Relaxed structures from a DFT study of these cases:
- H2 adsorbed on amorphous TiO2 with 4.1 OH per nm², carrying the product of O-H* + MoCl5 → O-MoCl4* + HCl
- the reaction MoCl4* + H2 → MoHCl3* + HCl on amorphous TiO2 with 4.1 OH per nm², carrying the product of O-H* + MoCl5 → O-MoCl4* + HCl

They can include metastable forms and reference structures, such as a clean host or a free molecule. Learned potentials proposed many of the starting structures, and made any amorphous part.

A slab (Cl4H7MoO75Ti36, net moment 1 μB), relaxed in r2SCAN+rVV10 with the first 47 atoms held:
123
Lattice="13 0 0 -6.5 11.2583 0 0 0 30" pbc="T T F"
O 7.145 3.862 6
O -3.152 5.491 6.403
O 4.19 3.112 6.476
O 3.922 0.177 6.751
Ti 8.773 4.061 6.781
O -2.293 8.465 6.923
O 9.6 2.466 7.042
Ti 5.65 3.967 7.07
Ti -2.344 6.75 7.476
Ti 3.905 1.723 7.724
O 5.365 5.664 7.66
Ti -2.189 10.043 7.885
O -0.652 6.258 7.987
Ti 9.406 1.253 8.396
O 8.118 4.448 8.43
O 4.618 8.38 8.356
O 4.009 11.092 8.418
O 5.609 2.754 8.466
O 7.615 0.843 8.588
O 2.293 1.978 8.579
O -0.467 9.516 8.633
O -3.709 9.711 8.83
Ti 5.281 6.845 9.042
O 4.681 0.531 9.054
O -3.212 6.684 9.059
O 7.301 7.459 9.077
O 1.489 4.777 9.332
O 6.505 10.214 9.358
Ti 4.756 9.804 9.48
Ti 6.247 1.338 9.596
Ti 8.244 5.801 9.605
Ti 0.102 5.889 9.558
Ti -5.104 9.102 9.731
O 9.808 2.031 9.946
O 3.756 6.204 9.909
Ti 1.299 1.832 10.098
Ti 0.307 9.35 10.187
O 2.165 9.78 10.227
O -0.526 1.768 10.281
O 6.402 5.481 10.282
O 0.693 7.411 10.531
Ti 2.87 4.807 10.566
O -1.097 5.112 10.661
O 4.293 3.589 10.766
O 5.373 8.192 10.752
O -0.17 11.157 10.923
O 1.778 0.325 10.963
O 6.777 2.569 11.084
Ti 10.99 1.433 11.2
O 8.898 5.033 11.152
O 1.807 3.083 11.34
O -1.372 8.98 11.292
O 4.386 10.73 11.272
Ti 5.804 4.261 11.449
O -4.395 8.771 11.427
Ti -2.458 4.952 11.834
Ti 2.67 10.146 11.95
O 10.702 3.062 12.147
O 1.966 5.527 12.097
O 8.773 0.728 12.164
Ti 1.53 7.302 12.262
O 3.132 8.144 12.349
Ti -2.847 8.578 12.324
O 4.682 5.6 12.361
Ti 5.076 7.514 12.365
O 0.944 9.338 12.426
O -2.47 6.767 12.518
Ti 2.166 0.075 12.731
Ti 7.449 1.842 12.693
Ti -0.731 10.383 12.659
O -2.68 10.581 12.774
O 6.792 7.004 12.99
O 11.93 1.202 13.084
Ti 1.867 3.379 13.214
O 6.306 3.893 13.321
O 5.457 9.013 13.445
O 6.274 0.72 13.481
O 2.166 1.633 13.586
O -5.577 10.354 13.629
O -2.254 4.756 13.793
O 0.474 6.875 13.816
Ti -1.455 3.028 13.883
O 0.26 3.701 13.937
Ti 5.44 10.831 13.924
O -3.799 8.207 14.036
Ti 7.299 8.376 14.024
O -1.094 9.094 14.01
O 3.502 10.541 14.039
O 8.358 2.621 14.142
H 0.441 5.938 14.08
O 3.229 4.041 14.213
Ti 4.75 4.971 14.192
Ti -3.014 6.438 14.399
O 4.362 6.716 14.654
O 8.43 5.662 14.941
H 7.104 0.411 15.061
Ti 7.443 4.174 15.051
Ti -0.182 8.154 15.269
O 1.346 9.085 15.341
O 10.789 2.418 15.366
O -1.797 6.893 15.582
O 7.873 0.424 15.658
O 5.832 4.67 15.682
O 6.686 8.145 15.7
Ti 2.762 10.158 15.669
O 5.796 11.131 15.673
Ti 9.061 1.946 15.83
Ti 4.984 7.568 16.16
H 6.31 10.468 16.158
O 3.934 9.006 16.441
O 8.168 3.288 16.541
Cl 0.835 6.408 16.826
O 9.856 0.423 16.854
H 10.826 0.432 16.912
O -0.888 8.65 17.022
H 5.342 5.674 17.64
O 4.981 6.57 17.64
Cl -1.889 4.852 17.677
Mo -1.485 7.122 17.729
Cl -3.659 7.706 18.083
Cl -0.853 7.272 19.888
H 0.919 1.547 21.218
H 0.279 1.412 21.567

A slab (Cl4H7MoO75Ti36, net moment 1 μB), relaxed in r2SCAN+rVV10 with the first 47 atoms held:
123
Lattice="13 0 0 -6.5 11.2583 0 0 0 30" pbc="T T F"
O 7.145 3.862 6
O -3.152 5.491 6.403
O 4.19 3.112 6.476
O 3.922 0.177 6.751
Ti 8.773 4.061 6.781
O -2.293 8.465 6.923
O 9.6 2.466 7.042
Ti 5.65 3.967 7.07
Ti -2.344 6.75 7.476
Ti 3.905 1.723 7.724
O 5.365 5.664 7.66
Ti -2.189 10.043 7.885
O -0.652 6.258 7.987
Ti 9.406 1.253 8.396
O 8.118 4.448 8.43
O 4.618 8.38 8.356
O 4.009 11.092 8.418
O 5.609 2.754 8.466
O 7.615 0.843 8.588
O 2.293 1.978 8.579
O -0.467 9.516 8.633
O -3.709 9.711 8.83
Ti 5.281 6.845 9.042
O 4.681 0.531 9.054
O -3.212 6.684 9.059
O 7.301 7.459 9.077
O 1.489 4.777 9.332
O 6.505 10.214 9.358
Ti 4.756 9.804 9.48
Ti 6.247 1.338 9.596
Ti 8.244 5.801 9.605
Ti 0.102 5.889 9.558
Ti -5.104 9.102 9.731
O 9.808 2.031 9.946
O 3.756 6.204 9.909
Ti 1.299 1.832 10.098
Ti 0.307 9.35 10.187
O 2.165 9.78 10.227
O -0.526 1.768 10.281
O 6.402 5.481 10.282
O 0.693 7.411 10.531
Ti 2.87 4.807 10.566
O -1.097 5.112 10.661
O 4.293 3.589 10.766
O 5.373 8.192 10.752
O -0.17 11.157 10.923
O 1.778 0.325 10.963
O 6.776 2.565 11.086
Ti 10.99 1.433 11.201
O 8.894 5.029 11.151
O 1.808 3.084 11.34
O -1.379 8.982 11.277
O 4.383 10.729 11.273
Ti 5.805 4.26 11.448
O -4.391 8.783 11.429
Ti -2.461 4.952 11.832
Ti 2.668 10.143 11.949
O 10.701 3.062 12.145
O 1.971 5.528 12.097
O 8.772 0.726 12.167
Ti 1.529 7.301 12.261
Ti -2.839 8.582 12.326
O 4.688 5.6 12.362
Ti 5.077 7.517 12.367
O 3.13 8.148 12.353
O 0.937 9.337 12.417
O -2.479 6.767 12.512
Ti 2.161 0.073 12.73
Ti 7.449 1.84 12.697
Ti -0.733 10.39 12.651
O -2.678 10.594 12.768
O 6.793 7.014 12.987
O 11.926 1.201 13.088
Ti 1.868 3.377 13.213
O 6.31 3.89 13.321
O 6.279 0.714 13.488
O 5.447 9.018 13.451
O 2.157 1.631 13.587
O -5.581 10.355 13.634
O -2.254 4.76 13.787
O 0.463 6.86 13.803
Ti -1.452 3.031 13.879
O 0.262 3.711 13.933
Ti 5.427 10.834 13.939
O -3.803 8.208 14.038
Ti 7.3 8.384 14.025
O -1.124 9.07 13.971
O 8.36 2.614 14.147
H 0.422 5.922 14.06
O 3.498 10.557 14.074
O 3.235 4.035 14.209
Ti 4.755 4.966 14.191
Ti -3.019 6.44 14.396
O 4.366 6.711 14.653
O 8.428 5.661 14.939
H 7.098 0.416 15.094
Ti 7.447 4.17 15.055
Ti -0.191 8.156 15.236
O 1.33 9.097 15.274
O 10.797 2.436 15.368
O -1.8 6.89 15.58
O 7.864 0.432 15.695
O 5.834 4.663 15.683
O 6.687 8.147 15.701
Ti 2.74 10.155 15.697
O 5.811 11.142 15.683
Ti 9.071 1.948 15.833
Ti 4.987 7.567 16.156
H 6.347 10.495 16.163
O 3.925 8.996 16.438
O 8.18 3.292 16.544
O 9.888 0.439 16.841
Cl 0.841 6.451 16.827
H 10.861 0.443 16.851
O -0.897 8.684 16.981
H 5.34 5.673 17.635
O 4.98 6.569 17.636
Cl -1.868 4.892 17.717
Mo -1.484 7.164 17.718
H 1.335 9.92 17.961
Cl -3.66 7.741 18.068
H 1.94 9.52 18.137
Cl -0.844 7.375 19.87

A slab (Cl3H6MoO75Ti36, net moment 1 μB), relaxed in r2SCAN+rVV10 with the first 47 atoms held:
121
Lattice="13 0 0 -6.5 11.2583 0 0 0 30" pbc="T T F"
O 7.145 3.862 6
O -3.152 5.491 6.403
O 4.19 3.112 6.476
O 3.922 0.177 6.751
Ti 8.773 4.061 6.781
O -2.293 8.465 6.923
O 9.6 2.466 7.042
Ti 5.65 3.967 7.07
Ti -2.344 6.75 7.476
Ti 3.905 1.723 7.724
O 5.365 5.664 7.66
Ti -2.189 10.043 7.885
O -0.652 6.258 7.987
Ti 9.406 1.253 8.396
O 8.118 4.448 8.43
O 4.618 8.38 8.356
O 4.009 11.092 8.418
O 5.609 2.754 8.466
O 7.615 0.843 8.588
O 2.293 1.978 8.579
O -0.467 9.516 8.633
O -3.709 9.711 8.83
Ti 5.281 6.845 9.042
O 4.681 0.531 9.054
O -3.212 6.684 9.059
O 7.301 7.459 9.077
O 1.489 4.777 9.332
O 6.505 10.214 9.358
Ti 4.756 9.804 9.48
Ti 6.247 1.338 9.596
Ti 8.244 5.801 9.605
Ti 0.102 5.889 9.558
Ti -5.104 9.102 9.731
O 9.808 2.031 9.946
O 3.756 6.204 9.909
Ti 1.299 1.832 10.098
Ti 0.307 9.35 10.187
O 2.165 9.78 10.227
O -0.526 1.768 10.281
O 6.402 5.481 10.282
O 0.693 7.411 10.531
Ti 2.87 4.807 10.566
O -1.097 5.112 10.661
O 4.293 3.589 10.766
O 5.373 8.192 10.752
O -0.17 11.157 10.923
O 1.778 0.325 10.963
O 6.792 2.584 11.045
Ti 10.993 1.442 11.204
O 8.932 5.075 11.159
O 1.807 3.081 11.339
O 4.389 10.739 11.261
Ti 5.802 4.257 11.443
O -4.416 8.707 11.429
O -1.345 8.949 11.352
Ti -2.436 4.965 11.872
Ti 2.679 10.158 11.953
O 1.973 5.522 12.097
O 8.768 0.719 12.15
O 10.7 3.071 12.173
Ti 1.565 7.312 12.253
O 3.153 8.152 12.341
Ti -2.873 8.536 12.308
O 4.701 5.605 12.36
Ti 5.099 7.521 12.371
O 0.952 9.344 12.441
O -2.403 6.761 12.608
Ti 2.202 0.093 12.73
Ti 7.433 1.843 12.66
Ti -0.728 10.402 12.661
O -2.681 10.508 12.773
O 6.823 7.015 12.949
O 11.963 1.199 13.063
Ti 1.902 3.392 13.22
O 6.277 3.832 13.306
O 6.227 0.769 13.44
O 5.512 9.024 13.434
O 2.272 1.647 13.576
O -5.525 10.365 13.626
O -2.131 4.773 13.838
Ti -1.437 3.02 13.9
O 0.575 6.913 13.852
Ti 5.475 10.843 13.919
O 0.306 3.637 13.963
H 0.258 6.002 13.966
Ti 7.354 8.378 13.976
O 3.546 10.527 14.021
O 8.354 2.559 14.112
O -3.719 8.19 14.068
Ti 4.76 4.995 14.191
O -0.951 9.387 14.243
O 3.229 4.084 14.251
Ti -2.94 6.434 14.523
O 8.466 5.512 14.577
O 4.386 6.754 14.628
H 7.131 0.314 14.999
Ti 7.451 4.125 14.979
O 10.768 2.357 15.34
Ti -0.103 8.226 15.255
O 1.61 8.835 15.412
O -1.432 6.848 15.49
O 7.901 0.311 15.593
O 5.88 4.749 15.646
O 6.782 8.095 15.648
Ti 2.852 10.092 15.665
O 5.845 11.183 15.652
Ti 9.048 1.884 15.803
Ti 5.08 7.557 16.138
H 6.313 10.514 16.173
O 4.145 9.058 16.439
O 8.176 3.253 16.489
O 9.834 0.391 16.876
H 10.795 0.438 16.995
Cl -3.801 6.803 17.039
O -0.484 8.415 17.124
Cl -1.333 4.714 17.418
O 5.024 6.582 17.637
H 5.396 5.691 17.654
Mo -1.499 7.046 17.71
H -0.453 6.435 18.843
Cl -2.261 7.874 19.686

A slab (Cl3H6MoO75Ti36, net moment 1 μB), relaxed in r2SCAN+rVV10 with the first 47 atoms held:
121
Lattice="13 0 0 -6.5 11.2583 0 0 0 30" pbc="T T F"
O 7.145 3.862 6
O -3.152 5.491 6.403
O 4.19 3.112 6.476
O 3.922 0.177 6.751
Ti 8.773 4.061 6.781
O -2.293 8.465 6.923
O 9.6 2.466 7.042
Ti 5.65 3.967 7.07
Ti -2.344 6.75 7.476
Ti 3.905 1.723 7.724
O 5.365 5.664 7.66
Ti -2.189 10.043 7.885
O -0.652 6.258 7.987
Ti 9.406 1.253 8.396
O 8.118 4.448 8.43
O 4.618 8.38 8.356
O 4.009 11.092 8.418
O 5.609 2.754 8.466
O 7.615 0.843 8.588
O 2.293 1.978 8.579
O -0.467 9.516 8.633
O -3.709 9.711 8.83
Ti 5.281 6.845 9.042
O 4.681 0.531 9.054
O -3.212 6.684 9.059
O 7.301 7.459 9.077
O 1.489 4.777 9.332
O 6.505 10.214 9.358
Ti 4.756 9.804 9.48
Ti 6.247 1.338 9.596
Ti 8.244 5.801 9.605
Ti 0.102 5.889 9.558
Ti -5.104 9.102 9.731
O 9.808 2.031 9.946
O 3.756 6.204 9.909
Ti 1.299 1.832 10.098
Ti 0.307 9.35 10.187
O 2.165 9.78 10.227
O -0.526 1.768 10.281
O 6.402 5.481 10.282
O 0.693 7.411 10.531
Ti 2.87 4.807 10.566
O -1.097 5.112 10.661
O 4.293 3.589 10.766
O 5.373 8.192 10.752
O -0.17 11.157 10.923
O 1.778 0.325 10.963
O 6.779 2.563 11.071
Ti 10.99 1.429 11.204
O 8.904 5.046 11.157
O 1.808 3.083 11.34
O -1.384 8.981 11.252
O 4.383 10.724 11.283
Ti 5.809 4.257 11.445
O -4.374 8.758 11.422
Ti -2.453 4.951 11.841
Ti 2.656 10.146 11.961
O 10.696 3.062 12.148
O 1.954 5.526 12.098
O 8.753 0.73 12.163
Ti 1.517 7.298 12.283
O 3.115 8.131 12.345
Ti -2.823 8.567 12.325
O 4.687 5.575 12.37
Ti 5.076 7.493 12.361
O 0.923 9.366 12.439
O -2.427 6.759 12.54
Ti -0.759 10.455 12.588
Ti 2.134 0.057 12.73
Ti 7.447 1.867 12.698
O -2.69 10.609 12.726
O 6.803 6.987 12.964
O 11.878 1.186 13.091
Ti 1.855 3.369 13.215
O 6.349 3.87 13.308
O 6.246 0.749 13.465
O 5.413 8.938 13.501
O -5.651 10.317 13.547
O 2.101 1.616 13.578
O -2.232 4.75 13.8
Ti -1.465 2.996 13.89
O 0.246 3.684 13.947
O 0.507 6.906 13.877
O -1.19 9.091 13.894
Ti 5.39 10.784 13.912
H 0.278 5.97 14.004
O -3.785 8.162 14.048
Ti 7.303 8.344 14.021
O 3.449 10.477 14.033
O 8.388 2.598 14.146
O 3.248 3.988 14.201
Ti 4.766 4.933 14.198
Ti -2.943 6.435 14.44
O 4.334 6.65 14.671
O 8.515 5.615 14.994
H 7.058 0.389 15.052
Ti 7.49 4.151 15.065
Ti -0.403 8.241 15.211
O 10.781 2.422 15.397
O 1.288 8.897 15.5
O 7.844 0.361 15.623
O -1.618 6.861 15.562
O 5.815 11.113 15.625
O 5.871 4.644 15.674
O 6.705 8.003 15.668
Ti 2.675 10.046 15.659
Ti 9.064 1.875 15.823
H 6.682 10.897 16.018
Ti 4.991 7.541 16.145
Cl -4.01 10.781 16.3
O 3.927 8.974 16.408
O 8.178 3.215 16.548
O -1.131 9.338 16.687
O 9.838 0.323 16.81
H 10.807 0.283 16.873
H 5.352 5.67 17.647
O 4.932 6.539 17.625
Mo -2.512 9.62 17.72
Cl -4.089 7.979 17.965
H -2.538 11.158 18.377
Cl -1.707 9.202 19.814
